Relaxed surfaces of LaY7O12 (C2/c)

Miller indices refer to the conventional cell with roughly a = 15.1 Å, b = 10.7 Å, c = 10.7 Å, beta = 134.8°. A slab's termination, or an adsorbate's site, needn't be the most stable one. Unless it was free, the lattice is the bulk crystal's, which may come from another functional.

A (21-1) slab (6 La, 72 O and 42 Y atoms), relaxed in RPBE:
120
Lattice="15.3212 0 0 7.6099 13.3088 0 0 0 24.0677" pbc="T T F"
O 5.685 3.344 7.924
O 9.59 3.262 7.881
O 7.68 6.705 7.903
O 11.545 6.425 8.208
O 7.435 0.016 8.257
O 3.967 6.809 8.271
O 4.073 0.06 8.368
O 13.655 9.994 8.384
O 13.334 3.584 8.453
La 7.666 4.44 8.497
O 15.142 6.693 8.471
O 20.861 9.747 8.473
O 17.269 9.761 8.475
Y 9.257 1.272 8.83
Y 17.264 7.492 8.808
Y 13.185 7.802 8.782
La 11.579 11.129 8.816
Y 15.542 11.22 8.778
Y 11.296 4.285 8.932
Y 4.147 4.633 8.904
Y 9.568 7.376 8.866
Y 5.727 1.39 8.987
Y 5.967 7.647 9.005
Y 19.124 10.958 9.038
Y 15.231 4.496 9.063
Y 13.47 1.456 9.216
Y 2.224 0.948 9.27
O 15.678 2.174 9.307
Y 7.277 10.914 9.266
O 9.238 12.023 9.314
O 20.928 12.507 9.284
O 11.144 8.885 9.612
O 17.458 12.468 9.609
O 11.318 1.905 9.684
O 17.352 5.196 9.66
O 3.699 2.571 9.815
O 8.013 8.829 9.795
O 7.761 2.308 10.029
O 9.424 5.545 10.015
O 5.804 5.441 10.058
O 13.456 7.689 10.985
O 17.255 7.833 11.001
O 15.205 11.075 10.964
O 19.262 10.762 11.219
O 11.653 11.363 11.183
O 11.775 4.502 11.306
O 14.968 4.466 11.25
O 5.572 0.864 11.355
O 13.694 1.252 11.41
O 5.599 8.037 11.394
O 2.021 0.831 11.472
O 7.322 11.135 11.467
Y 11.637 9.041 11.807
Y 9.501 11.857 11.849
Y 17.25 11.958 11.821
Y 15.656 2.351 11.892
Y 17.019 5.622 11.857
Y 20.771 12.376 11.897
Y 3.834 2.221 12.034
La 11.494 2.221 12.034
Y 7.639 8.876 12.034
La 15.299 8.876 12.034
Y 7.333 2.091 12.176
Y 9.827 5.375 12.171
Y 13.348 5.794 12.247
Y 5.776 5.894 12.219
Y 13.58 12.13 12.21
Y 18.961 8.71 12.261
O 5.646 3.611 12.596
O 7.955 6.617 12.601
O 9.295 3.191 12.658
O 2.096 3.578 12.713
O 9.678 9.714 12.673
O 11.336 6.989 12.849
O 18.823 13.25 12.761
O 15.63 13.286 12.817
O 18.945 6.388 12.884
O 15.393 6.677 13.104
O 13.344 9.918 13.066
O 17.143 10.062 13.083
O 15.227 2.135 14.039
O 9.473 12.311 14.009
O 21.174 12.206 14.053
O 3.968 1.872 14.252
O 7.264 8.923 14.273
O 11.671 2.538 14.384
O 13.246 12.556 14.407
O 13.14 5.283 14.459
O 19.455 8.866 14.455
O 7.31 2.269 14.76
Y 5.443 3.495 14.798
O 9.67 5.244 14.784
O 6.04 5.728 14.753
Y 8 6.837 14.801
Y 9.519 2.987 14.852
Y 11.475 6.793 15.029
Y 15.367 13.255 15.005
Y 11.693 0.157 15.135
Y 1.94 3.053 15.08
Y 9.31 10.105 15.062
Y 13.732 3.171 15.237
Y 21.031 10.375 15.202
Y 11.131 13.119 15.163
Y 15.057 6.532 15.289
La 19.019 6.623 15.252
Y 17.414 9.949 15.286
Y 13.334 10.259 15.26
La 0.002 0.002 15.571
O 9.654 0.858 15.615
O 9.737 8.004 15.595
O 13.329 7.99 15.592
O 15.456 11.058 15.597
O 3.594 4.383 15.7
O 16.944 7.758 15.684
O 15.553 4.426 15.811
O 11.311 10.942 15.797
O 19.054 11.326 15.86
O 1.983 1.098 16.144
O 13.398 1.18 16.187
O 7.597 11.046 16.165

A (21-1) slab with OH added as an adsorbate (1 H, 6 La, 73 O and 42 Y atoms, net moment 0.9 μB), relaxed in RPBE with the first 62 atoms held:
122
Lattice="15.3212 0 0 7.6099 13.3088 0 0 0 24.0677" pbc="T T F"
O 9.59 3.262 6.631
O 5.685 3.344 6.674
O 7.68 6.705 6.653
O 7.435 0.016 7.007
O 11.545 6.425 6.958
O 3.967 6.809 7.021
O 4.073 0.06 7.118
O 13.655 9.994 7.134
O 13.334 3.584 7.203
La 7.666 4.44 7.247
O 15.142 6.693 7.221
O 20.861 9.747 7.223
O 17.269 9.761 7.225
Y 13.185 7.802 7.532
Y 15.542 11.22 7.528
Y 9.257 1.272 7.58
Y 9.568 7.376 7.616
Y 17.264 7.492 7.558
La 11.579 11.129 7.566
Y 5.727 1.39 7.737
Y 11.296 4.285 7.682
Y 4.147 4.633 7.654
Y 15.231 4.496 7.813
Y 5.967 7.647 7.755
Y 19.124 10.958 7.788
Y 2.224 0.948 8.02
Y 13.47 1.456 7.966
Y 7.277 10.914 8.016
O 20.928 12.507 8.034
O 15.678 2.174 8.057
O 9.238 12.023 8.064
O 11.318 1.905 8.434
O 17.352 5.196 8.41
O 11.144 8.885 8.362
O 17.458 12.468 8.359
O 8.013 8.829 8.545
O 3.699 2.571 8.565
O 7.761 2.308 8.779
O 5.804 5.441 8.808
O 9.424 5.545 8.765
O 13.456 7.689 9.735
O 15.205 11.075 9.714
O 17.255 7.833 9.751
O 11.653 11.363 9.933
O 14.968 4.466 10
O 19.262 10.762 9.969
O 5.572 0.864 10.105
O 11.775 4.502 10.056
O 5.599 8.037 10.144
O 2.021 0.831 10.222
O 13.694 1.252 10.16
O 7.322 11.135 10.217
Y 15.656 2.351 10.642
Y 17.019 5.622 10.607
Y 11.637 9.041 10.557
Y 9.501 11.857 10.599
Y 17.25 11.958 10.571
Y 20.771 12.376 10.647
Y 3.834 2.221 10.784
La 11.494 2.221 10.784
Y 7.639 8.876 10.784
La 15.299 8.876 10.784
Y 9.826 5.374 10.917
Y 13.593 12.136 10.93
Y 7.342 2.074 10.959
Y 13.348 5.796 10.993
Y 5.77 5.873 10.98
Y 18.962 8.708 11.013
O 9.331 3.199 11.38
O 5.61 3.613 11.368
O 7.948 6.616 11.359
O 9.67 9.725 11.427
O 2.084 3.58 11.458
O 18.826 13.249 11.516
O 18.944 6.392 11.639
O 11.333 6.992 11.6
O 15.59 13.284 11.605
O 13.354 9.859 11.801
O 17.149 10.057 11.827
O 15.39 6.668 11.855
O 15.222 2.131 12.787
O 21.179 12.198 12.797
O 9.559 12.294 12.828
O 3.94 1.878 12.993
O 7.271 8.931 13.03
O 13.171 12.435 13.047
O 11.67 2.511 13.15
O 13.129 5.272 13.206
O 19.463 8.871 13.208
O 7.358 2.341 13.359
O 9.671 5.25 13.538
O 6.042 5.718 13.53
Y 9.504 2.981 13.585
Y 5.439 3.447 13.593
Y 7.993 6.829 13.557
Y 1.928 3.069 13.821
Y 11.47 6.785 13.777
Y 9.281 10.11 13.791
Y 7.561 0.026 13.921
Y 11.643 0.155 13.885
Y 13.727 3.166 13.989
Y 15.06 6.531 14.039
La 19.029 6.624 14.005
Y 17.388 9.966 14.028
Y 13.378 10.237 13.974
Y 21.018 10.381 13.956
Y 11.321 13.258 14.124
La 0.031 0.005 14.295
O 13.33 7.976 14.349
O 15.431 11.055 14.338
O 9.594 0.859 14.379
O 3.578 4.392 14.442
O 16.935 7.768 14.424
O 9.74 8.015 14.35
O 15.537 4.425 14.562
O 11.313 10.921 14.559
O 19.043 11.329 14.609
O 1.963 1.142 14.91
O 13.395 1.163 14.924
O 7.596 11.056 14.912
O 5.687 0.637 15.342
H 5.727 0.816 16.293

A (21-1) slab with OH added as an adsorbate (1 H, 6 La, 73 O and 42 Y atoms, net moment 0.9 μB), relaxed in RPBE with the first 62 atoms held:
122
Lattice="15.3212 0 0 7.6099 13.3088 0 0 0 24.0677" pbc="T T F"
O 9.59 3.262 6.631
O 5.685 3.344 6.674
O 7.68 6.705 6.653
O 7.435 0.016 7.007
O 11.545 6.425 6.958
O 3.967 6.809 7.021
O 4.073 0.06 7.118
O 13.655 9.994 7.134
O 13.334 3.584 7.203
La 7.666 4.44 7.247
O 15.142 6.693 7.221
O 20.861 9.747 7.223
O 17.269 9.761 7.225
Y 13.185 7.802 7.532
Y 15.542 11.22 7.528
Y 9.257 1.272 7.58
Y 9.568 7.376 7.616
Y 17.264 7.492 7.558
La 11.579 11.129 7.566
Y 5.727 1.39 7.737
Y 11.296 4.285 7.682
Y 4.147 4.633 7.654
Y 15.231 4.496 7.813
Y 5.967 7.647 7.755
Y 19.124 10.958 7.788
Y 2.224 0.948 8.02
Y 13.47 1.456 7.966
Y 7.277 10.914 8.016
O 20.928 12.507 8.034
O 15.678 2.174 8.057
O 9.238 12.023 8.064
O 11.318 1.905 8.434
O 17.352 5.196 8.41
O 11.144 8.885 8.362
O 17.458 12.468 8.359
O 8.013 8.829 8.545
O 3.699 2.571 8.565
O 7.761 2.308 8.779
O 5.804 5.441 8.808
O 9.424 5.545 8.765
O 13.456 7.689 9.735
O 15.205 11.075 9.714
O 17.255 7.833 9.751
O 11.653 11.363 9.933
O 14.968 4.466 10
O 19.262 10.762 9.969
O 5.572 0.864 10.105
O 11.775 4.502 10.056
O 5.599 8.037 10.144
O 2.021 0.831 10.222
O 13.694 1.252 10.16
O 7.322 11.135 10.217
Y 15.656 2.351 10.642
Y 17.019 5.622 10.607
Y 11.637 9.041 10.557
Y 9.501 11.857 10.599
Y 17.25 11.958 10.571
Y 20.771 12.376 10.647
Y 3.834 2.221 10.784
La 11.494 2.221 10.784
Y 7.639 8.876 10.784
La 15.299 8.876 10.784
Y 7.343 2.091 10.931
Y 9.842 5.392 10.958
Y 13.34 5.8 10.962
Y 5.782 5.893 10.969
Y 18.959 8.708 11.009
Y 13.58 12.129 10.961
O 7.94 6.634 11.333
O 9.306 3.152 11.415
O 5.647 3.607 11.352
O 9.678 9.719 11.426
O 2.094 3.567 11.461
O 18.825 13.241 11.508
O 18.948 6.384 11.635
O 11.35 6.956 11.635
O 15.625 13.28 11.572
O 15.444 6.715 11.841
O 13.345 9.927 11.807
O 17.152 10.064 11.835
O 21.178 12.208 12.801
O 9.473 12.314 12.757
O 15.205 2.218 12.854
O 3.955 1.871 13.008
O 7.283 8.931 13.034
O 11.661 2.507 13.132
O 13.276 5.268 13.071
O 19.466 8.863 13.204
O 13.235 12.556 13.159
O 9.602 5.231 13.409
O 7.308 2.269 13.53
O 6.034 5.727 13.507
Y 8.017 6.829 13.541
Y 9.525 2.99 13.622
Y 5.448 3.494 13.553
Y 1.948 3.022 13.807
Y 9.332 10.066 13.813
Y 15.354 13.25 13.758
Y 11.678 0.141 13.875
Y 11.509 6.588 13.945
Y 21.042 10.373 13.95
Y 11.128 13.104 13.918
Y 15.05 6.58 14.005
La 19.029 6.62 13.998
Y 17.412 9.948 14.036
Y 13.326 10.228 14
Y 13.507 3.282 14.195
La 15.302 0.029 14.301
O 13.345 7.976 14.317
O 15.448 11.045 14.338
O 9.646 0.838 14.361
O 16.952 7.765 14.442
O 9.771 7.953 14.356
O 3.582 4.378 14.453
O 11.309 10.932 14.547
O 15.576 4.439 14.563
O 19.06 11.313 14.609
O 1.974 1.089 14.894
O 13.359 1.159 14.95
O 7.611 11.06 14.902
O 12.086 4.77 15.446
H 11.855 4.703 16.384

A (21-1) slab with OH added as an adsorbate (1 H, 6 La, 73 O and 42 Y atoms, net moment 0.9 μB), relaxed in RPBE with the first 62 atoms held:
122
Lattice="15.3212 0 0 7.6099 13.3088 0 0 0 24.0677" pbc="T T F"
O 9.59 3.262 6.631
O 5.685 3.344 6.674
O 7.68 6.705 6.653
O 7.435 0.016 7.007
O 11.545 6.425 6.958
O 3.967 6.809 7.021
O 4.073 0.06 7.118
O 13.655 9.994 7.134
O 13.334 3.584 7.203
La 7.666 4.44 7.247
O 15.142 6.693 7.221
O 20.861 9.747 7.223
O 17.269 9.761 7.225
Y 13.185 7.802 7.532
Y 15.542 11.22 7.528
Y 9.257 1.272 7.58
Y 9.568 7.376 7.616
Y 17.264 7.492 7.558
La 11.579 11.129 7.566
Y 5.727 1.39 7.737
Y 11.296 4.285 7.682
Y 4.147 4.633 7.654
Y 15.231 4.496 7.813
Y 5.967 7.647 7.755
Y 19.124 10.958 7.788
Y 2.224 0.948 8.02
Y 13.47 1.456 7.966
Y 7.277 10.914 8.016
O 20.928 12.507 8.034
O 15.678 2.174 8.057
O 9.238 12.023 8.064
O 11.318 1.905 8.434
O 17.352 5.196 8.41
O 11.144 8.885 8.362
O 17.458 12.468 8.359
O 8.013 8.829 8.545
O 3.699 2.571 8.565
O 7.761 2.308 8.779
O 5.804 5.441 8.808
O 9.424 5.545 8.765
O 13.456 7.689 9.735
O 15.205 11.075 9.714
O 17.255 7.833 9.751
O 11.653 11.363 9.933
O 14.968 4.466 10
O 19.262 10.762 9.969
O 5.572 0.864 10.105
O 11.775 4.502 10.056
O 5.599 8.037 10.144
O 2.021 0.831 10.222
O 13.694 1.252 10.16
O 7.322 11.135 10.217
Y 15.656 2.351 10.642
Y 17.019 5.622 10.607
Y 11.637 9.041 10.557
Y 9.501 11.857 10.599
Y 17.25 11.958 10.571
Y 20.771 12.376 10.647
Y 3.834 2.221 10.784
La 11.494 2.221 10.784
Y 7.639 8.876 10.784
La 15.299 8.876 10.784
Y 7.334 2.092 10.924
Y 9.787 5.404 10.948
Y 13.337 5.794 11.002
Y 5.772 5.888 10.994
Y 18.963 8.699 10.998
Y 13.579 12.129 10.958
O 5.64 3.575 11.32
O 9.293 3.206 11.423
O 7.951 6.654 11.406
O 9.697 9.731 11.413
O 2.092 3.577 11.467
O 18.834 13.25 11.515
O 18.956 6.412 11.647
O 11.328 6.985 11.607
O 15.637 13.285 11.568
O 13.341 9.922 11.817
O 17.108 10.074 11.826
O 15.384 6.676 11.853
O 15.215 2.142 12.784
O 9.482 12.326 12.756
O 21.127 12.139 12.86
O 3.953 1.876 13.009
O 7.308 9.005 12.968
O 11.669 2.523 13.144
O 13.128 5.27 13.212
O 19.408 8.943 13.155
O 13.246 12.569 13.154
O 6.033 5.649 13.348
O 7.316 2.256 13.518
Y 5.445 3.492 13.532
Y 9.508 3.005 13.615
O 9.632 5.252 13.604
Y 7.874 6.937 13.68
Y 1.947 3.089 13.833
Y 11.436 6.777 13.789
Y 9.344 10.12 13.791
Y 15.366 13.254 13.753
Y 11.708 0.145 13.863
Y 11.134 13.134 13.921
Y 13.731 3.179 13.99
Y 15.078 6.54 14.039
Y 17.375 9.906 14.018
Y 13.336 10.246 14.01
La 3.875 6.695 14.106
Y 21.108 10.161 14.13
O 9.728 8.025 14.34
O 13.329 7.982 14.337
La 7.602 13.292 14.283
O 9.666 0.841 14.367
O 16.961 7.756 14.438
O 15.443 11.051 14.351
O 3.615 4.41 14.456
O 11.327 10.958 14.547
O 15.545 4.425 14.568
O 19.04 11.294 14.647
O 1.968 1.112 14.881
O 13.391 1.169 14.925
O 7.668 11.061 14.926
O 5.919 7.961 15.287
H 6.101 7.956 16.239
